Relaxed surfaces of TlGaSe2 (C2/c)

Miller indices refer to the conventional cell with roughly a = 10.8 Å, b = 10.8 Å, c = 15.9 Å, beta = 100.6°. A slab's termination, or an adsorbate's site, needn't be the most stable one. Unless it was free, the lattice is the bulk crystal's, which may come from another functional.

A (001) slab (8 Ga, 16 Se and 8 Tl atoms), relaxed in r2SCAN:
32
Lattice="7.671 0 0 0.0104 7.671 0 0 0 27.8829" pbc="T T F"
Se 6.71 0.144 7.232
Se 2.897 7.564 7.184
Tl 6.733 3.317 7.924
Tl 2.899 4.326 7.994
Ga 0.999 7.664 8.64
Ga 4.781 7.667 8.661
Se 0.918 5.676 10.029
Se 4.898 5.656 10.034
Se 0.903 1.948 10.069
Se 4.881 1.972 10.076
Ga 2.888 1.932 11.424
Ga 2.906 5.799 11.404
Tl 6.558 7.664 12.091
Tl 7.003 3.83 12.27
Se 2.981 0.021 12.89
Se 2.786 3.869 12.861
Se 6.626 1.912 14.993
Se 6.832 5.735 15.022
Tl 2.614 5.774 15.613
Tl 3.06 1.94 15.792
Ga 6.719 0.001 16.459
Ga 6.711 3.805 16.479
Se 4.719 3.949 17.848
Se 4.736 7.633 17.807
Se 1.043 7.657 17.814
Se 1.029 3.928 17.854
Ga 0.948 1.94 19.243
Ga 4.836 1.938 19.222
Tl 6.718 5.278 19.889
Tl 2.884 6.287 19.959
Se 2.897 1.79 20.651
Se 6.72 2.04 20.698

A (111) slab (16 Ga, 32 Se and 16 Tl atoms), relaxed in r2SCAN:
64
Lattice="7.671 0 0 -1.9462 18.2876 0 0 0 28.5239" pbc="T T F"
Tl 1.983 1.036 7.673
Ga 5.728 10.737 8.75
Se 0.093 11.835 8.763
Se 3.715 11.895 8.783
Se 5.569 8.428 8.995
Tl 1.927 14.707 9.034
Tl 6.506 5.228 9.326
Tl 2.008 9.079 9.399
Se 1.77 5.582 9.632
Se -0.008 2.201 9.71
Se 3.936 2.292 9.716
Se -0.004 17.119 9.91
Se 3.806 17.041 10.159
Ga 1.946 3.411 10.564
Ga 3.832 0.112 10.748
Ga 0.032 0.046 10.784
Ga -0.061 12.014 11.201
Ga 3.831 12.046 11.227
Ga 5.677 8.699 11.421
Se 1.872 13.318 11.881
Se 0.039 9.791 12.144
Se 5.735 13.231 12.09
Se 3.684 9.841 12.191
Se 5.607 6.463 12.279
Tl 1.939 6.776 12.433
Tl 5.638 2.942 12.518
Se 1.947 3.597 12.977
Se 3.908 0.187 13.153
Se 7.612 0.177 13.178
Tl 3.812 15.834 13.303
Ga 1.925 1.366 13.83
Tl -0.054 15.637 13.893
Tl 5.758 10.708 14.631
Ga 5.725 6.691 14.694
Tl 1.892 10.51 15.221
Se 0.038 7.88 15.346
Se 3.742 7.871 15.371
Se 5.703 4.46 15.547
Tl 2.012 5.115 16.006
Tl 5.711 1.282 16.091
Se 2.044 1.594 16.245
Se 2.02 16.504 16.333
Se -0.031 13.114 16.433
Se 5.665 16.554 16.38
Se 3.832 13.026 16.643
Ga 0.027 17.646 17.103
Ga 1.873 14.299 17.297
Ga 5.765 14.331 17.323
Ga -0.053 8.011 17.74
Ga 3.818 7.945 17.775
Ga 5.704 4.647 17.96
Se 1.898 9.304 18.365
Se 5.708 9.226 18.614
Se 3.715 5.765 18.808
Se -0.013 5.856 18.814
Se 5.881 2.475 18.892
Tl 3.696 17.265 19.125
Tl 1.144 2.83 19.198
Tl 3.777 11.638 19.49
Se 0.134 17.917 19.529
Se 1.989 14.449 19.741
Se 5.611 14.509 19.761
Ga -0.024 15.607 19.774
Tl 5.667 7.021 20.851

A (11-2) slab (16 Ga, 32 Se and 16 Tl atoms), relaxed in r2SCAN:
64
Lattice="7.671 0 0 -1.9151 20.5423 0 0 0 27.0176" pbc="T T F"
Se 0.013 14.112 7.562
Ga -0.002 11.81 7.747
Se 1.986 10.582 7.932
Tl 1.873 3.188 8.045
Se 5.661 10.619 7.951
Tl 3.82 13.367 8.174
Tl -0.063 7.985 8.638
Se 1.832 5.596 9.999
Ga 0.001 14.248 9.993
Se 5.652 5.769 10.137
Se -0.083 2.258 10.263
Tl -0.737 19.8 10.293
Se 3.623 2.185 10.357
Ga 1.913 10.854 10.373
Ga 5.748 10.904 10.393
Se 0.168 16.596 10.438
Se 3.98 19.438 10.621
Tl 3.444 16.448 10.747
Se 1.978 13.195 10.904
Se 5.663 13.257 10.889
Ga -0.133 4.538 10.991
Ga 3.782 4.491 10.981
Ga 5.644 1.17 11.22
Se -0.012 9.702 11.284
Se 3.836 9.886 11.433
Ga 0.066 16.786 12.855
Tl 5.704 7.351 13.052
Tl 1.76 1.869 13.211
Se 0.036 4.817 13.389
Se 3.676 4.849 13.376
Tl 1.891 7.75 13.449
Se 0.152 19.124 13.363
Tl 3.865 12.793 13.568
Se 2.08 15.693 13.642
Se 5.72 15.725 13.629
Se 5.604 1.418 13.655
Tl 3.996 18.674 13.807
Tl 0.052 13.191 13.966
Ga 5.69 3.757 14.162
Se 1.92 10.656 15.585
Se 5.768 10.84 15.733
Ga 0.112 19.372 15.798
Ga 5.889 16.005 16.027
Ga 1.974 16.051 16.036
Se 0.093 7.286 16.128
Se 3.777 7.347 16.114
Tl 2.312 4.094 16.271
Se 1.776 1.104 16.397
Se 5.588 3.946 16.579
Ga 0.008 9.639 16.624
Ga 3.843 9.689 16.645
Tl 6.493 0.743 16.725
Se 2.133 18.357 16.66
Se 5.839 18.284 16.755
Se 0.104 14.774 16.881
Ga 5.755 6.295 17.025
Se 3.924 14.946 17.019
Tl 5.819 12.557 18.38
Tl 1.936 7.175 18.843
Tl 3.882 17.354 18.972
Se 0.095 9.923 19.067
Se 3.77 9.96 19.086
Ga 5.757 8.733 19.271
Se 5.743 6.43 19.456

A (112) slab (16 Ga, 32 Se and 16 Tl atoms), relaxed in r2SCAN with the first 40 atoms held:
64
Lattice="7.671 0 0 -1.9566 23.2514 0 0 0 29.423" pbc="T T F"
Tl 2.047 11.912 11.603
Se 3.736 14.741 11.764
Se 0.022 14.753 11.792
Tl 3.801 22.928 11.917
Tl -0.022 22.726 12.334
Tl 1.883 17.422 12.372
Se -0.053 2.345 12.497
Se 3.904 2.357 12.525
Tl 5.592 5.186 12.686
Se 1.99 5.724 13.29
Ga 5.72 10.985 13.374
Ga 1.915 3.327 13.473
Se 5.85 8.575 13.587
Tl 1.623 8.955 14.032
Ga -0.052 14.217 14.136
Ga 3.836 14.185 14.116
Se -0.021 19.508 14.144
Se 3.791 19.397 14.312
Se 0.036 11.833 14.461
Se 3.715 11.794 14.457
Se 5.657 22.817 14.962
Se 1.979 22.856 14.966
Se 1.903 15.253 15.111
Se 5.715 15.142 15.279
Ga 5.746 20.433 15.287
Ga 1.857 20.465 15.307
Tl 6.027 2.444 15.391
Se 1.8 2.824 15.836
Ga 5.735 8.072 15.95
Ga 1.93 0.414 16.049
Se 5.66 5.675 16.133
Tl 2.058 6.213 16.737
Se 3.746 9.042 16.898
Se 0.032 9.054 16.926
Tl 5.716 11.924 17.089
Tl 3.811 17.228 17.051
Tl 1.893 11.722 17.506
Se 5.672 19.897 17.631
Se 1.958 19.909 17.659
Tl 3.646 22.738 17.82
Tl 2.003 4.578 7.484
Se 1.945 1.874 9.047
Se 5.751 1.715 9.28
Se 0.011 5.251 9.764
Se 3.947 5.301 9.805
Ga 0.024 2.858 10.135
Ga 3.835 2.903 10.157
Tl 6.55 8.196 10.299
Se 1.754 8.554 10.795
Ga 1.963 6.194 10.922
Se 5.618 11.363 10.973
Ga 5.725 13.633 11.382
Ga -0.032 21.017 18.041
Se 2.032 0.036 18.45
Ga 5.687 5.204 18.501
Se 5.896 2.845 18.628
Tl 1.1 3.202 19.124
Ga -0.045 8.541 19.288
Ga 3.815 8.496 19.266
Se 3.704 6.097 19.618
Se -0.032 6.148 19.659
Se 1.899 9.684 20.143
Se 5.705 9.524 20.376
Tl 5.647 6.821 21.939
